Relaxed surfaces of Os4AlSi3 (R3)

Miller indices refer to the conventional cell with roughly a = 6.7 Å, c = 8.3 Å. A slab's termination, or an adsorbate's site, needn't be the most stable one. Unless it was free, the lattice is the bulk crystal's, which may come from another functional.

A (01-12) slab (8 Al, 32 Os and 24 Si atoms), relaxed in r2SCAN with the first 24 atoms held:
64
Lattice="4.7578 0 0 0 13.364 0 0 0 27.9271" pbc="T T F"
Os 0.659 0 11.985
Os 0.659 6.682 11.985
Os 2.994 5.025 12.102
Os 2.994 11.707 12.102
Os 4.137 2.471 12.927
Si 0.747 4.43 12.885
Os 4.137 9.153 12.927
Si 0.747 11.112 12.885
Si 1.602 1.643 13.502
Si 1.602 8.325 13.502
Al 3.989 0 13.964
Al 3.989 6.682 13.964
Si 3.131 3.95 14.606
Os 1.706 5.868 14.607
Si 3.131 10.632 14.606
Os 1.706 12.55 14.607
Os 0.594 3.341 15.372
Os 0.594 10.023 15.372
Os 2.929 1.684 15.489
Os 2.929 8.366 15.489
Si 0.681 1.089 16.272
Os 4.071 5.812 16.314
Si 0.681 7.771 16.272
Os 4.071 12.494 16.314
Al 4.25 13.107 7.119
Si 3.12 3.911 7.975
Si 3.129 10.64 7.953
Os 1.843 12.695 8.005
Os 1.918 5.954 8.283
Os 0.697 3.473 8.611
Os 0.713 10.186 8.602
Os 3.029 1.634 8.783
Os 3.05 8.347 8.859
Si 0.685 1.186 9.253
Si 0.689 7.913 9.254
Os 4.172 5.913 9.44
Os 4.185 12.522 9.6
Si 1.649 11.734 10.17
Si 1.509 4.949 10.307
Al 4.012 3.319 10.558
Al 4.04 10.016 10.571
Si 3.195 0.653 11.224
Os 1.724 2.527 11.191
Si 3.203 7.316 11.231
Os 1.734 9.207 11.175
Si 1.535 5.003 16.944
Si 1.535 11.673 16.902
Al 3.976 3.292 17.358
Al 3.928 9.987 17.364
Os 1.672 2.557 17.899
Os 1.628 9.177 17.929
Si 3.091 7.271 18.003
Si 3.03 0.587 18.209
Os 0.567 0.022 18.73
Os 2.863 11.661 18.845
Os 2.918 4.941 18.909
Os 0.558 6.692 18.885
Si 0.6 4.38 19.601
Si 0.537 11.119 19.582
Os 4.035 2.4 19.654
Os 3.984 9.111 19.697
Si 1.632 1.815 20.205
Si 1.514 8.59 20.254
Al 3.286 6.781 20.521

A (01-12) slab (4 Al, 16 Os and 12 Si atoms), relaxed in r2SCAN with the first 12 atoms held:
32
Lattice="4.7578 0 0 0 6.682 0 0 0 27.4657" pbc="T T F"
Si 3.197 0.609 11.219
Os 1.772 2.527 11.22
Os 0.659 0 11.985
Os 2.994 5.025 12.102
Os 4.137 2.471 12.927
Si 0.747 4.43 12.885
Si 1.602 1.643 13.502
Al 3.989 0 13.964
Si 3.131 3.95 14.606
Os 1.706 5.868 14.607
Os 0.594 3.341 15.372
Os 2.929 1.684 15.489
Al 4.284 6.535 7.143
Si 3.158 3.948 7.958
Os 1.868 6.007 8.022
Os 0.746 3.453 8.607
Os 3.064 1.635 8.798
Si 0.718 1.178 9.307
Os 4.214 5.815 9.58
Si 1.658 5.008 10.167
Al 4.064 3.317 10.567
Si 0.668 1.045 16.257
Os 4.05 5.818 16.37
Si 1.528 4.992 16.916
Al 3.963 3.248 17.361
Os 1.657 2.486 17.885
Si 3.023 0.532 18.273
Os 0.575 6.638 18.775
Os 2.873 4.905 18.853
Si 0.55 4.362 19.593
Os 4.007 2.356 19.651
Si 1.601 1.792 20.204

A (0001) slab (4 Al, 16 Os and 12 Si atoms), relaxed in r2SCAN with the first 12 atoms held:
32
Lattice="6.682 0 0 -3.341 5.7868 0 0 0 24.8399" pbc="T T F"
Os 2.471 0.487 10.809
Os 5.025 1.896 10.809
Os 2.527 3.404 10.809
Al 0 0 11.736
Os 0 3.858 12.081
Si 3.95 0.32 12.759
Si 1.643 2.206 12.759
Si 4.43 3.261 12.759
Os -0.814 1.475 13.594
Os 2.471 4.345 13.594
Os -1.657 5.754 13.594
Al 0 3.858 14.52
Si 4.83 0.374 7.501
Si 1.25 1.417 7.501
Si 3.943 3.996 7.501
Os -0.864 2.5 8.063
Os 1.608 3.788 8.063
Os -0.744 5.285 8.063
Al 3.341 1.929 8.862
Os 0 0 9.289
Si 0.604 2.231 10.056
Si -1.711 4.148 10.056
Si 1.107 5.194 10.056
Os 3.341 1.929 14.866
Si 4.958 0.271 15.561
Si 1.097 1.358 15.561
Si 3.968 4.158 15.561
Os -0.867 2.452 16.374
Os 1.651 3.81 16.374
Os -0.784 5.312 16.374
Os 0 0 17.204
Al 3.341 1.929 17.338

A (10-11) slab (3 Al, 12 Os and 9 Si atoms), relaxed in r2SCAN with the first 8 atoms held:
24
Lattice="4.7578 0 0 -0.0656 4.7574 0 0 0 27.3891" pbc="T T F"
Os 2.929 3.027 11.947
Al 3.989 0.758 12.075
Si 0.681 3.166 12.92
Os 1.706 0.644 13.105
Os 4.071 1.82 14.345
Si 3.065 4.054 14.47
Si 1.536 1.648 15.338
Os 0.528 4.172 15.442
Al 4.062 0.595 7.257
Os 2.971 3.021 7.598
Si 0.597 3.184 7.996
Os 1.699 0.69 8.333
Os 4.126 1.748 9.637
Si 3.09 4.107 9.75
Si 1.603 1.587 10.583
Os 0.588 4.11 10.681
Os 2.856 3.094 16.692
Al 3.942 0.835 16.85
Si 0.613 3.172 17.693
Os 1.642 0.727 17.77
Os 3.897 1.879 19.133
Si 2.994 4.172 19.371
Os 0.641 4.107 19.933
Si 1.467 1.763 20.018

A (11-23) slab (5 Al, 20 Os and 15 Si atoms), relaxed in r2SCAN with the first 8 atoms held:
40
Lattice="4.7578 0 0 0.0656 10.5798 0 0 0 23.5982" pbc="T T F"
Os 0.621 3.999 11.543
Si 1.627 9.465 11.468
Os 1.764 1.315 11.58
Al 0.768 6.671 11.734
Si 3.156 4.967 11.823
Os 4.164 10.287 11.999
Si 4.011 2.129 12.13
Os 3.052 7.648 12.083
Si 1.565 1.026 7.282
Al 0.642 8.768 7.269
Os 0.636 6.196 7.377
Os 1.687 3.476 7.545
Si 3.103 7.191 7.454
Si 4.025 4.204 7.709
Os 3.951 1.729 7.765
Os 2.964 9.713 7.926
Si 1.539 5.182 9.358
Os 1.694 7.652 9.438
Os 0.633 10.273 9.394
Al 0.688 2.418 9.582
Si 3.124 0.711 9.731
Os 3.016 3.38 9.949
Os 4.073 6.037 9.875
Si 3.972 8.44 9.958
Si 1.6 3.146 13.648
Os 1.814 5.555 13.683
Os 0.728 8.257 13.689
Al 0.768 0.38 13.857
Si 3.199 9.204 13.978
Os 4.143 3.989 14.122
Os 3.063 1.376 14.238
Si 4.054 6.417 14.194
Os 0.641 1.948 15.77
Os 1.824 9.86 15.819
Si 1.696 7.437 15.942
Os 4.119 8.161 16.03
Si 3.203 3.014 16.176
Al 0.852 4.522 16.17
Os 3.142 5.535 16.198
Si 4.12 0.024 16.333

A (11-20) slab (4 Al, 16 Os and 12 Si atoms), relaxed in r2SCAN with the first 13 atoms held:
32
Lattice="4.7578 0 0 0.1312 6.7735 0 0 0 27.2643" pbc="T T F"
Os 1.895 5.977 11.126
Os 0.686 3.415 11.913
Os 3.052 1.708 11.97
Al 0.768 1.065 12.783
Os 4.23 5.86 12.783
Si 1.692 5.094 13.392
Si 4.077 3.373 13.872
Si 3.156 0.603 14.426
Os 1.829 2.59 14.467
Os 0.621 0.028 15.254
Os 3.117 5.095 15.311
Os 4.164 2.473 16.124
Al 0.834 4.451 16.124
Si 4.152 3.325 7.288
Si 3.165 0.573 7.836
Os 1.818 2.532 7.823
Os 0.737 0.105 8.617
Os 3.207 5.103 8.699
Al 0.866 4.453 9.276
Os 4.168 2.44 9.522
Si 1.66 1.788 10.061
Si 4.16 6.726 10.488
Si 3.256 4.044 11.068
Si 1.64 1.713 16.734
Si 4.233 6.667 17.239
Os 1.941 5.984 17.738
Si 3.129 3.857 17.918
Os 0.729 3.347 18.522
Os 3.076 1.557 18.605
Os 4.22 5.573 19.339
Al 0.695 0.977 19.494
Si 1.905 5.072 19.966

A (02-21) slab (8 Al, 32 Os and 24 Si atoms), relaxed in r2SCAN with the first 22 atoms held:
64
Lattice="6.7748 0 0 -0.1843 11.626 0 0 0 25.3162" pbc="T T F"
Os 3.428 2.833 11.233
Os 5.849 4.366 11.221
Os -0.052 8.646 11.233
Os 2.369 10.178 11.221
Os 6.013 1.433 11.256
Os 2.533 7.246 11.256
Si 4.052 0.292 12.007
Al 1.079 3.229 12.019
Si 0.572 6.105 12.007
Al 4.375 9.042 12.019
Si 3.359 5.077 12.051
Si -0.121 10.89 12.051
Os 1.767 0.903 12.658
Os 5.062 6.716 12.658
Si 5.126 2.887 13.004
Si 1.646 8.7 13.004
Os 5.941 0.473 13.955
Os 2.625 3.353 13.99
Os 0.04 4.753 13.967
Os 2.461 6.286 13.955
Os 5.92 9.166 13.99
Os 3.336 10.566 13.967
Os 1.687 8.769 7.638
Si 1.577 4.84 7.713
Si 5.01 10.719 7.699
Os 3.365 6.647 8.546
Os 5.678 8.335 8.492
Os 2.546 11.179 8.524
Os 0.137 0.756 8.62
Os 2.307 2.483 8.573
Os 5.934 5.374 8.607
Al 4.523 1.401 9.006
Si 3.913 4.188 9.08
Si -0.023 3.146 9.169
Al 0.942 7.11 9.256
Si 3.331 8.941 9.32
Si 0.501 10.027 9.265
Os 1.674 4.816 10.076
Os 4.973 10.652 10.068
Si 1.82 0.944 10.315
Si 5.06 6.805 10.291
Si 0.626 2.24 14.665
Al 4.476 5.128 14.677
Si 0.025 7.004 14.708
Si 3.933 8.046 14.706
Al 0.991 10.941 14.71
Si 3.456 1.196 14.774
Os 5.138 2.834 15.397
Os 1.682 8.636 15.426
Si 5.04 10.642 15.676
Si 1.742 4.805 15.872
Os 3.465 6.585 16.648
Os 5.784 8.048 16.614
Os 0.254 0.9 16.654
Os 2.485 2.41 16.671
Os 5.991 5.326 16.687
Os 2.444 11.209 16.721
Si 0.226 3.233 17.199
Si 3.877 4.257 17.19
Si 3.409 8.918 17.338
Si 0.468 10.015 17.307
Al 4.579 1.167 17.417
Al 1.1 6.865 17.372
Os 5.036 10.433 17.905

A (3-1-21) slab (5 Al, 20 Os and 15 Si atoms), relaxed in r2SCAN with the first 10 atoms held:
40
Lattice="4.7578 0 0 0.1968 10.6955 0 0 0 23.5426" pbc="T T F"
Al 0.768 1.011 10.005
Si 3.156 0.06 11.422
Os 4.23 5.567 11.503
Os 3.183 8.311 11.549
Si 4.077 2.864 11.76
Si 1.692 4.649 11.842
Os 0.818 9.951 12.028
Os 1.829 1.935 12.081
Al 0.9 7.446 12.121
Si 3.287 6.494 13.538
Si 3.288 8.586 7.31
Os 4.106 3.234 7.368
Si 4.067 0.773 7.497
Si 1.59 2.35 7.595
Al 0.876 5.228 7.585
Os 3.231 6.194 7.629
Os 0.91 7.827 7.87
Os 1.977 10.535 7.857
Si 3.28 4.355 9.293
Os 4.275 9.853 9.381
Os 3.079 1.885 9.506
Si 4.212 7.123 9.65
Si 1.787 9.011 9.735
Os 0.707 3.514 9.928
Os 1.871 6.18 9.943
Os 4.126 1.302 13.628
Os 3.125 4.049 13.638
Si 4.232 9.231 13.885
Si 1.647 0.404 13.98
Os 0.801 5.683 14.074
Os 1.957 8.345 14.194
Al 0.837 3.166 14.251
Os 4.296 7.637 15.688
Os 3.332 10.438 15.722
Si 3.154 2.218 15.866
Os 0.729 1.372 16.008
Si 4.187 5.134 16.037
Si 1.831 6.763 16.109
Os 1.899 4.275 16.192
Al 0.955 9.566 16.419

A (10-14) slab (6 Al, 24 Os and 18 Si atoms), relaxed in r2SCAN with the first 16 atoms held:
48
Lattice="6.682 0 0 0 8.2028 0 0 0 25.3791" pbc="T T F"
Si 6.073 5.935 11.119
Os 4.212 7.876 11.306
Os 3.341 2.377 11.682
Si 1.698 4.161 11.759
Os 1.657 6.55 11.784
Al 0 0.446 12.012
Si 5.593 3.169 12.117
Os 4.155 5.132 12.296
Si 2.732 0.492 13.083
Os 0.871 2.433 13.27
Os 0 5.137 13.646
Os 4.998 1.107 13.748
Si 5.039 6.921 13.723
Al 3.341 3.205 13.977
Si 2.252 5.929 14.081
Os 0.814 7.892 14.26
Si 6.142 0.761 7.512
Os 4.275 2.298 7.702
Os 3.469 4.895 7.773
Al 0.081 3.177 7.937
Si 1.953 6.851 7.905
Os 1.792 1.032 7.995
Si 5.547 5.875 8.204
Os 4.15 7.821 8.343
Si 2.641 3.231 9.166
Os 0.847 5.169 9.243
Si 5.051 1.425 9.837
Os 5.024 3.823 9.839
Os 6.669 7.829 9.751
Al 3.342 5.893 10.011
Si 2.213 0.425 10.238
Os 0.771 2.414 10.347
Si 6.024 3.178 15.06
Os 4.166 5.242 15.275
Si 1.699 1.511 15.646
Os 1.636 3.896 15.607
Os 3.328 7.916 15.567
Al 0.019 6.01 15.86
Si 5.542 0.552 16.179
Os 4.044 2.513 16.35
Os 0.908 7.956 17.175
Os 0.103 2.369 17.302
Si 2.779 6.177 17.3
Os 5.075 6.691 17.548
Si 5.218 4.288 17.639
Al 3.371 0.502 17.945
Si 2.255 3.31 17.885
Os 0.785 5.209 17.971

A (12-32) slab (6 Al, 24 Os and 18 Si atoms), relaxed in r2SCAN with the first 16 atoms held:
48
Lattice="6.7748 0 0 -0.0922 8.2023 0 0 0 25.1999" pbc="T T F"
Os 5.849 5.816 11.065
Si 0.572 7.718 11.227
Si 1.738 2.294 11.302
Os 5.154 0.309 11.637
Os 3.428 4.375 11.588
Si 3.359 6.763 11.612
Os 6.013 3.062 12.076
Al 1.079 5.01 12.197
Os 2.553 0.335 13.003
Si 4.052 2.237 13.164
Si 5.126 5.016 13.239
Si 0.064 1.283 13.549
Os 0.04 7.096 13.526
Os 1.767 3.03 13.575
Os 2.625 5.784 14.014
Al 4.467 7.732 14.135
Os 5.769 0.335 7.428
Si 0.564 2.207 7.463
Si 1.708 5.19 7.516
Si 3.552 1.266 7.761
Os 3.47 7.009 7.893
Os 5.211 3.108 7.992
Al 1.119 7.752 8.002
Os 6.053 5.793 8.204
Os 2.342 3.073 8.983
Si 3.967 4.906 9.151
Si 5.113 7.677 9.472
Si -0.01 3.994 9.695
Os 0.056 1.594 9.752
Os 1.673 5.827 9.796
Os 2.604 0.316 10.112
Al 4.414 2.322 10.241
Os 5.906 3.022 14.924
Si 0.614 4.943 15.003
Si 1.74 7.732 15.151
Os 3.498 1.6 15.445
Si 3.519 3.967 15.422
Os 5.145 5.765 15.482
Os 5.997 0.275 16.086
Al 1.048 2.141 16.17
Os 2.543 5.693 16.872
Si 4.025 7.588 17.13
Si 5.213 2.318 17.182
Os 0.235 4.32 17.247
Os 1.972 0.199 17.332
Si 0.24 6.667 17.305
Os 2.815 3.112 17.562
Al 4.654 4.762 17.907

A (10-10) slab (6 Al, 24 Os and 18 Si atoms), relaxed in r2SCAN with the first 16 atoms held:
48
Lattice="6.682 0 0 0 8.3537 0 0 0 25.1085" pbc="T T F"
Si 2.252 7.905 11.048
Os 4.155 5.955 11.191
Al 0 1.313 11.645
Os 4.998 3.171 11.612
Os 0 7.227 11.645
Si 1.698 5.121 11.922
Si 2.732 2.336 11.965
Os 4.212 0.386 12.132
Si 5.593 5.121 12.977
Os 0.814 3.171 13.12
Os 1.657 0.386 13.541
Os 3.341 4.442 13.574
Al 3.341 6.882 13.574
Si 5.039 2.336 13.851
Si 6.073 7.905 13.894
Os 0.871 5.955 14.061
Si 2.219 4.796 7.458
Os 4.013 3.19 7.601
Al 6.552 6.864 7.782
Os 4.846 0.387 7.881
Os 6.584 4.369 7.899
Si 1.669 2.4 8.021
Si 2.741 7.776 8.06
Os 4.214 5.876 8.258
Si 5.781 2.26 8.932
Os 0.89 0.374 9.173
Os 3.352 1.656 9.727
Os 1.658 5.959 9.7
Al 3.321 4.076 9.809
Si 5.048 7.885 9.996
Si 6.092 5.106 10.077
Os 0.893 3.162 10.243
Si 2.293 2.412 14.946
Os 4.191 0.352 15.084
Os 5.003 5.961 15.341
Os 0.01 1.617 15.398
Al 6.671 4.061 15.468
Si 1.68 7.824 15.68
Si 2.721 5.02 15.982
Os 4.331 3.125 16.099
Os 0.673 5.941 16.957
Si 5.49 7.794 17.075
Os 1.574 3.169 17.15
Os 3.243 7.093 17.283
Al 3.261 1.275 17.563
Si 6.117 2.26 17.644
Si 4.966 5.22 17.594
Os 0.882 0.269 17.682

A (3-2-12) slab (6 Al, 24 Os and 18 Si atoms), relaxed in r2SCAN with the first 16 atoms held:
48
Lattice="6.7748 0 0 0.0922 8.2023 0 0 0 25.2039" pbc="T T F"
Os 6.105 7.884 11.065
Al 4.559 5.914 11.202
Si 3.451 3.213 11.291
Si 1.83 6.901 11.538
Os 1.767 1.087 11.586
Os 0.132 5.131 11.603
Os 5.941 2.387 12.008
Si 4.052 0.44 12.201
Os 2.717 5.162 13.003
Al 1.172 3.192 13.14
Si 0.064 0.491 13.229
Os 3.52 2.409 13.541
Si 5.218 4.179 13.476
Os 5.246 6.568 13.524
Os 2.646 7.867 13.946
Si 0.756 5.921 14.139
Al 4.369 3.257 7.283
Si 3.338 0.302 7.471
Os 6.159 5.148 7.467
Si 1.686 4.183 7.682
Os 1.744 6.583 7.797
Os 6.724 2.509 8.029
Os 5.821 7.849 8.127
Si 4.044 5.977 8.17
Al 1.064 0.499 9.134
Os 2.719 2.407 9.056
Si 0.111 6.077 9.455
Si 5.147 1.456 9.619
Os 5.128 3.837 9.683
Os 3.528 7.867 9.763
Os 2.577 5.125 10.049
Si 0.716 3.118 10.276
Os 6.145 2.466 14.908
Al 4.587 0.488 15.03
Si 3.552 5.99 15.154
Si 1.779 1.498 15.349
Os 1.864 3.895 15.447
Os 0.236 7.874 15.451
Os 6.119 5.165 16.008
Si 4.302 3.171 16.183
Os 2.865 7.922 16.83
Si 0.128 3.162 17.184
Al 1.26 6.029 17.22
Si 5.091 6.966 17.237
Os 5.213 1.144 17.306
Os 3.513 5.064 17.255
Os 2.465 2.352 17.497
Si 0.73 0.737 17.711

A (2-1-13) slab (5 Al, 20 Os and 15 Si atoms), relaxed in r2SCAN with the first 16 atoms held:
40
Lattice="4.7578 0 0 -0.0656 10.5798 0 0 0 25.4301" pbc="T T F"
Os 1.772 1.857 10.855
Os 2.994 4.506 10.891
Si 1.602 8.08 11.161
Si 3.197 0.039 11.468
Si 0.747 4.192 11.823
Al 3.989 6.671 12.124
Os 0.594 10.287 12.389
Os 4.137 2.35 12.49
Os 1.706 6.106 12.994
Os 2.929 8.755 13.03
Si 1.602 1.75 13.3
Si 3.131 4.289 13.607
Si 0.681 8.442 13.962
Al 3.989 0.341 14.263
Os 0.594 3.957 14.528
Os 4.071 6.599 14.629
Si 3.173 2.272 7.532
Al 4.22 8.789 7.844
Os 0.838 1.875 8.103
Os 4.076 4.325 8.37
Si 1.697 4.007 8.81
Os 1.783 8.362 8.843
Os 3.035 0.249 8.915
Si 3.129 6.396 9.178
Si 0.625 10.559 9.558
Al 4.097 2.403 10.002
Os 0.649 6.034 10.22
Os 4.161 8.635 10.377
Os 1.653 10.394 15.036
Os 2.896 2.43 15.166
Si 1.553 6.016 15.461
Si 3.044 8.606 15.831
Si 0.64 2.116 16.275
Al 3.919 4.473 16.554
Os 0.57 8.238 16.587
Os 4.058 0.189 16.719
Os 1.551 4.202 17.097
Os 3.002 6.705 17.247
Si 1.624 10.311 17.444
Si 0.596 6.246 17.915
